Relaxed point defects in AgAu3Sc4O8 (P63/mmc)

Each is one defect in a periodic cell, named by the atoms that it adds and removes. Nearby atoms may have rearranged, and its site needn't be the most stable one. Unless it was free, the lattice is the bulk crystal's, which may come from another functional.

Sc in place of one Ag atom (Ag5Au18O48Sc25, charge +2), loosely relaxed in r2SCAN:
96
Lattice="9.6735 5.585 0 0 11.17 0 0 0 12.2545" pbc="T T T"
Sc 6.454 5.59 0.005
Sc 1.61 8.369 0.004
Sc 4.838 8.368 0.003
Sc 8.05 8.379 0.007
Sc 9.663 11.176 0.004
Sc 8.068 13.962 0.006
O 0.023 1.852 1.032
O 1.629 4.636 1.033
O 4.818 4.634 1.036
O 8.078 4.663 1.032
O 0 7.445 0.983
O 3.223 7.425 1.032
O 6.448 7.444 0.984
O 8.045 10.247 1.034
O 1.615 10.26 1.037
O 4.831 10.259 1.032
O 6.423 13.024 1.035
O 3.227 13.031 1.087
Au 0.086 1.846 3.063
Sc 3.232 1.917 3.063
Au 1.665 4.59 3.064
Au 4.784 4.572 3.063
Au 8.072 4.661 3.063
Au 3.225 7.433 3.064
Ag 6.451 7.44 3.063
Ag 0.004 7.459 3.063
Au 8.053 10.247 3.063
Au 1.646 10.322 3.066
Au 4.795 10.306 3.063
Au 6.357 13.033 3.065
O 3.225 1.862 5.039
O 0.024 1.85 5.094
O 1.631 4.636 5.093
O 4.819 4.632 5.092
O 0 7.444 5.143
O 3.224 7.424 5.096
O 6.449 7.443 5.142
O 8.044 10.247 5.093
O 1.618 10.26 5.095
O 4.831 10.258 5.094
O 6.423 13.025 5.097
O 8.077 15.832 5.094
Sc 3.224 5.584 6.138
Sc 6.456 5.59 6.123
Sc 1.609 8.366 6.123
Sc 4.841 8.367 6.123
Sc 8.053 8.379 6.12
Sc 6.451 11.164 6.134
Sc 9.666 11.173 6.122
Sc 8.072 13.963 6.122
Sc 9.67 16.751 6.138
Sc 1.593 2.802 6.18
Sc 3.226 11.146 6.173
Sc 4.854 13.971 6.185
O 1.618 6.501 7.147
O 4.831 6.5 7.146
O 8.074 6.516 7.148
O 0.008 9.317 7.148
O 3.225 9.3 7.083
O 6.444 9.316 7.147
O 9.667 9.31 7.085
O 1.616 12.1 7.147
O 8.048 12.1 7.146
O 6.456 14.895 7.085
O 3.223 3.719 7.151
O 4.836 12.097 7.15
Au 3.224 3.723 9.192
Ag 6.474 3.738 9.191
Au 1.621 6.509 9.191
Au 4.833 6.508 9.191
Au 8.069 6.519 9.191
Au 0.006 9.313 9.191
Ag 3.224 9.288 9.19
Au 6.45 9.317 9.191
Ag 9.649 9.319 9.19
Au 1.62 12.103 9.19
Au 4.839 12.097 9.193
Au 8.055 12.103 9.19
O 3.224 3.719 11.233
O 1.617 6.503 11.235
O 4.83 6.501 11.235
O 8.073 6.516 11.235
O 0.005 9.316 11.235
O 6.442 9.317 11.234
O 1.616 12.1 11.232
O 4.833 12.097 11.235
O 8.046 12.101 11.234
O 6.455 3.726 11.296
O 3.224 9.3 11.296
O 9.668 9.309 11.297
Sc 1.592 2.8 12.202
Sc 3.223 5.586 12.244
Sc 3.221 11.145 12.213
Sc -0.001 11.167 12.243
Sc 6.452 11.166 12.248
Sc 4.856 13.972 12.2

Sc in place of one Ag atom (Ag5Au18O48Sc25, charge +1, atomic moments summing to 0.7 μB), relaxed in r2SCAN:
96
Lattice="9.6735 5.585 0 0 11.17 0 0 0 12.2545" pbc="T T T"
Sc -0.001 5.589 0.005
Sc 6.453 5.587 0.001
Sc 1.612 8.373 0
Sc 4.84 8.374 0.003
Sc 8.058 8.377 0.005
Sc 8.067 13.963 0.004
O 0.01 1.847 1.021
O 4.822 4.646 1.023
O 1.629 4.653 1.023
O 8.075 4.662 1.028
O 0.002 7.447 0.977
O 3.224 7.431 1.027
O 6.449 7.445 0.976
O 8.046 10.248 1.03
O 1.609 10.255 1.021
O 4.842 10.251 1.021
O 6.439 13.022 1.019
O 3.227 13.031 1.067
Au 0.085 1.845 3.064
Sc 3.219 1.873 3.067
Au 1.656 4.581 3.065
Au 4.775 4.565 3.063
Au 8.062 4.657 3.064
Au 3.216 7.43 3.063
Ag 6.458 7.454 3.063
Au 8.042 10.242 3.064
Au 1.642 10.323 3.063
Au 4.789 10.307 3.063
Au 6.352 13.028 3.062
Ag 9.671 13.02 3.063
O 0.009 1.846 5.107
O 4.822 4.645 5.104
O 1.629 4.653 5.108
O 8.076 4.663 5.101
O 3.224 7.428 5.098
O 8.047 10.247 5.097
O 1.609 10.255 5.103
O 4.843 10.252 5.107
O 3.228 13.031 5.067
O 6.438 13.021 5.105
O 0.003 7.446 5.151
O 6.451 7.445 5.15
Sc 0.001 0 6.134
Sc 3.226 5.585 6.133
Sc 6.452 5.586 6.125
Sc 1.614 8.373 6.125
Sc 4.839 8.372 6.122
Sc 8.059 8.377 6.123
Sc 6.451 11.17 6.131
Sc 9.672 11.173 6.124
Sc 8.065 13.961 6.121
Sc 1.594 2.801 6.158
Sc 3.226 11.147 6.158
Sc 4.858 13.971 6.167
O 3.225 3.718 7.15
O 0.003 9.315 7.148
O 3.227 9.304 7.09
O 6.449 9.316 7.148
O 9.672 9.31 7.089
O 6.454 14.894 7.092
O 1.621 6.511 7.151
O 4.832 6.509 7.15
O 8.07 6.512 7.151
O 1.619 12.103 7.151
O 4.835 12.1 7.151
O 8.054 12.098 7.15
Au 1.615 0.933 9.192
Au 3.221 3.72 9.191
Au 1.617 6.514 9.191
Au 4.831 6.508 9.191
Au 8.062 6.515 9.191
Au 0.001 9.309 9.19
Ag 3.223 9.291 9.191
Au 6.45 9.313 9.19
Ag 9.657 9.316 9.192
Au 4.836 12.096 9.191
Au 8.053 12.099 9.191
Ag 6.47 14.904 9.191
O 1.618 0.933 11.234
O 3.224 3.718 11.232
O 1.62 6.51 11.229
O 4.83 6.507 11.232
O 8.069 6.514 11.229
O 0.004 9.318 11.231
O 6.45 9.316 11.231
O 4.835 12.101 11.229
O 8.054 12.097 11.233
O 3.226 9.306 11.292
O 9.672 9.309 11.295
O 6.452 14.894 11.291
Sc 1.596 2.803 12.226
Sc 9.672 5.585 12.248
Sc 3.228 11.151 12.224
Sc 4.854 13.97 12.216
Sc 3.224 5.585 12.251
Sc 6.449 11.169 12.25

Sc in place of one Au atom (Ag6Au17O48Sc25, charge +2), loosely relaxed in r2SCAN:
96
Lattice="9.6735 5.585 0 0 11.17 0 0 0 12.2545" pbc="T T T"
Sc 4.842 2.795 0.002
Sc 1.611 8.374 0.003
Sc 4.829 8.382 0.003
Sc 3.229 11.171 0.002
Sc 8.06 13.958 0.005
O 3.209 1.871 0.986
O 1.619 4.625 1.04
O 4.825 4.665 1.032
O 8.09 4.693 1.04
O 0 7.443 0.983
O 3.216 7.432 1.037
O 6.462 7.456 0.984
O 4.847 10.25 1.032
O 8.056 10.215 1.038
O 1.58 10.273 1.041
O 6.455 13.019 1.037
O 0 1.847 1.087
Sc 0.024 1.839 3.061
Au 1.599 4.535 3.062
Au 4.83 4.663 3.062
Au 8.107 4.792 3.061
Au 3.197 7.433 3.063
Ag 6.424 7.444 3.063
Ag 0.002 7.454 3.063
Au 8.09 10.139 3.061
Au 4.844 10.249 3.063
Au 1.553 10.361 3.064
Ag 3.255 13.047 3.063
Au 6.474 13.027 3.064
O 9.672 7.429 5.035
O 3.209 1.87 5.141
O 1.618 4.624 5.083
O 4.826 4.662 5.092
O 8.088 4.691 5.083
O -0.001 7.44 5.142
O 3.214 7.43 5.09
O 6.463 7.454 5.141
O 4.847 10.248 5.094
O 8.055 10.214 5.084
O 1.579 10.272 5.086
O 6.454 13.017 5.091
Sc 4.841 2.795 6.124
Sc 3.226 5.584 6.128
Sc 6.441 5.586 6.128
Sc 1.608 8.372 6.124
Sc 4.83 8.38 6.123
Sc 3.23 11.169 6.123
Sc 6.446 11.169 6.13
Sc 9.671 11.169 6.127
Sc 8.062 13.957 6.12
Sc 1.624 2.795 6.186
Sc 8.047 8.38 6.178
Sc 9.67 16.746 6.192
O 1.619 6.503 7.143
O 4.826 6.514 7.144
O 3.215 9.31 7.073
O 6.442 9.32 7.15
O 9.672 9.305 7.088
O 4.845 12.099 7.144
O 8.054 12.09 7.142
O 6.458 14.895 7.074
O 9.672 14.896 7.149
O 3.231 3.735 7.151
O 8.063 6.513 7.154
O 1.609 12.094 7.152
Au 1.613 0.932 9.189
Au 3.231 3.735 9.19
Au 1.618 6.512 9.19
Au 4.83 6.515 9.19
Au 8.059 6.517 9.19
Ag 3.217 9.309 9.19
Au 6.442 9.321 9.189
Ag 9.671 9.321 9.189
Au 4.841 12.099 9.19
Au 8.054 12.095 9.19
Ag 6.455 14.889 9.19
Au 9.672 14.89 9.191
O 3.232 3.737 11.229
O 1.619 6.506 11.236
O 4.826 6.516 11.236
O 8.064 6.513 11.226
O 6.441 9.323 11.229
O 1.609 12.096 11.226
O 4.844 12.101 11.235
O 8.053 12.091 11.238
O 9.671 14.896 11.232
O -0.001 3.722 11.291
O 3.215 9.312 11.306
O 6.457 14.897 11.305
Sc 1.625 2.796 12.193
Sc 8.046 8.382 12.198
Sc -0.001 11.164 12.187
Sc 3.226 5.589 12.25
Sc 6.441 5.588 12.253
Sc 6.444 11.173 12.251
Sc 9.672 11.173 12.253

Sc in place of one Au atom (Ag6Au17O48Sc25, charge +1, atomic moments summing to 0.7 μB), loosely relaxed in r2SCAN:
96
Lattice="9.6735 5.585 0 0 11.17 0 0 0 12.2545" pbc="T T T"
Sc 6.441 5.587 0.002
Sc 1.61 8.377 0.003
Sc 3.23 11.171 0.004
Sc 8.063 13.962 0.003
O 3.228 1.866 0.952
O 1.617 4.637 1.034
O 4.824 4.661 1.031
O 8.086 4.684 1.036
O -0.001 7.443 0.971
O 3.216 7.432 1.031
O 6.443 7.449 0.954
O 4.848 10.246 1.03
O 8.056 10.228 1.032
O 1.586 10.265 1.032
O 6.456 13.019 1.031
O 0.001 1.847 1.05
Sc 0 1.903 3.062
Ag 3.197 1.883 3.062
Au 1.602 4.57 3.063
Au 4.831 4.662 3.063
Au 8.099 4.756 3.063
Ag 0 7.446 3.062
Au 3.21 7.437 3.062
Ag 6.478 7.455 3.063
Au 4.844 10.247 3.063
Au 8.079 10.177 3.063
Au 1.566 10.33 3.062
Au 6.464 13.021 3.062
O 0 1.846 5.074
O 1.617 4.635 5.091
O 4.824 4.66 5.095
O 8.085 4.684 5.091
O 3.217 7.431 5.092
O 4.848 10.245 5.096
O 8.056 10.227 5.095
O 1.585 10.264 5.093
O 6.455 13.017 5.092
O 3.228 1.865 5.172
O 6.443 7.449 5.172
O 9.672 13.027 5.153
Sc 3.225 5.585 6.127
Sc 6.441 5.587 6.126
Sc 1.611 8.375 6.12
Sc 4.831 8.377 6.129
Sc 3.23 11.17 6.121
Sc 6.447 11.17 6.128
Sc 9.672 11.169 6.128
Sc 4.841 13.961 6.128
Sc 8.061 13.96 6.121
Sc 1.621 2.788 6.168
Sc 8.051 8.374 6.161
Sc -0.001 11.168 6.18
O 1.621 6.507 7.146
O 3.215 9.309 7.081
O 9.672 9.306 7.092
O 8.052 12.094 7.146
O 6.458 14.894 7.081
O 9.672 14.899 7.15
O 3.228 3.738 7.152
O 4.818 6.508 7.15
O 8.063 6.508 7.158
O 6.446 9.323 7.152
O 1.61 12.09 7.157
O 4.852 12.094 7.151
Au 3.225 3.735 9.189
Au 1.619 6.512 9.19
Au 4.822 6.509 9.19
Au 8.059 6.514 9.191
Au 0.001 9.306 9.189
Ag 3.217 9.307 9.189
Au 6.449 9.32 9.19
Ag 9.671 9.316 9.189
Au 1.615 12.097 9.19
Au 4.849 12.093 9.19
Au 8.054 12.098 9.19
Ag 6.454 14.89 9.189
O 3.228 3.739 11.225
O 1.621 6.508 11.234
O 4.819 6.509 11.23
O 8.063 6.51 11.223
O 6.446 9.323 11.228
O 1.61 12.092 11.223
O 4.853 12.094 11.23
O 8.051 12.095 11.234
O 9.672 14.9 11.227
O 3.216 9.31 11.297
O 9.672 9.307 11.287
O 6.458 14.896 11.297
Sc 1.622 2.79 12.211
Sc 8.05 8.376 12.219
Sc 9.672 16.752 12.199
Sc 3.225 5.585 12.252
Sc 4.831 8.379 12.251
Sc 6.447 11.17 12.252
Sc 9.672 11.17 12.252
Sc 4.841 13.964 12.251
